Relaxed structures: Bi(0001) on Li2O(110) (antifluorite structure)

The metal film is strained to fit the substrate, and the learned potential PET-MAD placed it. DFT then relaxed the substrate's upper half and the film's two nearest planes, with the rest of the film rigid.

The substrate's slab alone (84 Li and 42 O atoms), relaxed in r2SCAN+rVV10:
126
Lattice="0 4.5619 0 -22.5802 0 0 0 0 32.0676" pbc="T T F"
Li -20.967 1.026 5.5
Li -17.741 1.026 5.5
Li -14.515 1.026 5.5
Li -11.29 1.026 5.5
Li -8.064 1.026 5.5
Li -4.838 1.026 5.5
Li -1.612 1.026 5.5
Li -20.968 3.53 5.501
Li -17.742 3.53 5.501
Li -14.516 3.53 5.501
Li -11.29 3.53 5.501
Li -8.065 3.53 5.501
Li -4.839 3.53 5.501
Li -1.613 3.53 5.501
O -19.353 4.559 5.582
O -16.128 4.559 5.582
O -12.902 4.559 5.582
O -9.676 4.559 5.582
O -6.45 4.559 5.582
O -3.225 4.559 5.582
O 0.001 4.559 5.582
Li -19.354 1.14 7.096
Li -16.128 1.14 7.096
Li -12.903 1.14 7.096
Li -9.677 1.14 7.096
Li -6.451 1.14 7.096
Li -3.225 1.14 7.096
Li 0 1.14 7.096
O -20.967 2.279 7.055
O -17.742 2.279 7.055
O -14.516 2.279 7.055
O -11.29 2.279 7.055
O -8.064 2.279 7.055
O -4.839 2.279 7.055
O -1.613 2.279 7.055
Li -19.355 3.417 7.095
Li -16.13 3.417 7.095
Li -12.904 3.417 7.095
Li -9.678 3.417 7.095
Li -6.452 3.417 7.095
Li -3.227 3.417 7.095
Li -0.001 3.417 7.095
O -19.355 0 8.714
O -16.129 0 8.714
O -12.903 0 8.714
O -9.677 0 8.714
O -6.452 0 8.714
O -3.226 0 8.714
O 0 0 8.714
Li -20.967 1.141 8.714
Li -17.742 1.141 8.714
Li -14.516 1.141 8.714
Li -11.29 1.141 8.714
Li -8.064 1.141 8.714
Li -4.839 1.141 8.714
Li -1.613 1.141 8.714
Li -20.967 3.421 8.714
Li -17.742 3.421 8.714
Li -14.516 3.421 8.714
Li -11.29 3.421 8.714
Li -8.064 3.421 8.714
Li -4.839 3.421 8.714
Li -1.613 3.421 8.714
Li -19.355 1.143 10.324
Li -16.129 1.143 10.324
Li -12.903 1.143 10.324
Li -9.677 1.143 10.324
Li -6.452 1.143 10.324
Li -3.226 1.143 10.324
Li 0 1.143 10.324
O -20.968 2.281 10.306
O -17.742 2.281 10.306
O -14.516 2.281 10.306
O -11.29 2.281 10.306
O -8.064 2.281 10.306
O -4.839 2.281 10.306
O -1.613 2.281 10.306
Li -19.355 3.419 10.324
Li -16.129 3.419 10.324
Li -12.903 3.419 10.324
Li -9.677 3.419 10.324
Li -6.452 3.419 10.324
Li -3.226 3.419 10.324
Li 0 3.419 10.324
Li -20.967 1.137 11.93
Li -17.742 1.137 11.93
Li -14.516 1.137 11.93
Li -11.29 1.137 11.93
Li -8.064 1.137 11.93
Li -4.839 1.137 11.93
Li -1.613 1.137 11.93
Li -20.967 3.426 11.93
Li -17.741 3.426 11.93
Li -14.516 3.426 11.93
Li -11.29 3.426 11.93
Li -8.064 3.426 11.93
Li -4.838 3.426 11.93
Li -1.613 3.426 11.93
O -19.354 0 11.982
O -16.129 0 11.982
O -12.903 0 11.982
O -9.677 0 11.982
O -6.451 0 11.982
O -3.226 0 11.982
O 0 0 11.982
O -20.967 2.281 13.448
O -17.741 2.281 13.448
O -14.516 2.281 13.448
O -11.29 2.281 13.448
O -8.064 2.281 13.448
O -4.838 2.281 13.448
O -1.613 2.281 13.448
Li -19.354 1.247 13.521
Li -16.129 1.247 13.521
Li -12.903 1.247 13.521
Li -9.677 1.247 13.521
Li -6.451 1.247 13.521
Li -3.226 1.247 13.521
Li 0 1.247 13.521
Li -19.354 3.316 13.521
Li -16.128 3.316 13.521
Li -12.903 3.316 13.521
Li -9.677 3.316 13.521
Li -6.451 3.316 13.521
Li -3.226 3.316 13.521
Li 0 3.316 13.521

The strained film alone (36 Bi atoms), relaxed in r2SCAN+rVV10:
36
Lattice="0 4.5619 0 -22.5802 0 0 0 0 32.0676" pbc="T T F"
Bi -17.876 0.496 15.591
Bi -10.349 0.496 15.591
Bi -2.822 0.496 15.591
Bi -21.639 2.776 15.591
Bi -14.113 2.776 15.591
Bi -6.586 2.776 15.591
Bi -15.332 0.496 17.233
Bi -7.805 0.496 17.233
Bi -0.279 0.496 17.233
Bi -19.095 2.777 17.233
Bi -11.569 2.777 17.233
Bi -4.042 2.777 17.233
Bi -20.236 0.487 19.785
Bi -12.709 0.487 19.785
Bi -5.182 0.487 19.785
Bi -16.472 2.767 19.785
Bi -8.945 2.767 19.785
Bi -1.419 2.767 19.785
Bi -17.727 0.487 21.398
Bi -10.2 0.487 21.398
Bi -2.673 0.487 21.398
Bi -21.49 2.767 21.398
Bi -13.963 2.767 21.398
Bi -6.437 2.767 21.398
Bi -15.218 0.487 23.796
Bi -7.691 0.487 23.796
Bi -0.164 0.487 23.796
Bi -18.981 2.767 23.796
Bi -11.454 2.767 23.796
Bi -3.928 2.767 23.796
Bi -20.236 0.487 25.409
Bi -12.709 0.487 25.409
Bi -5.182 0.487 25.409
Bi -16.472 2.767 25.409
Bi -8.945 2.767 25.409
Bi -1.419 2.767 25.409
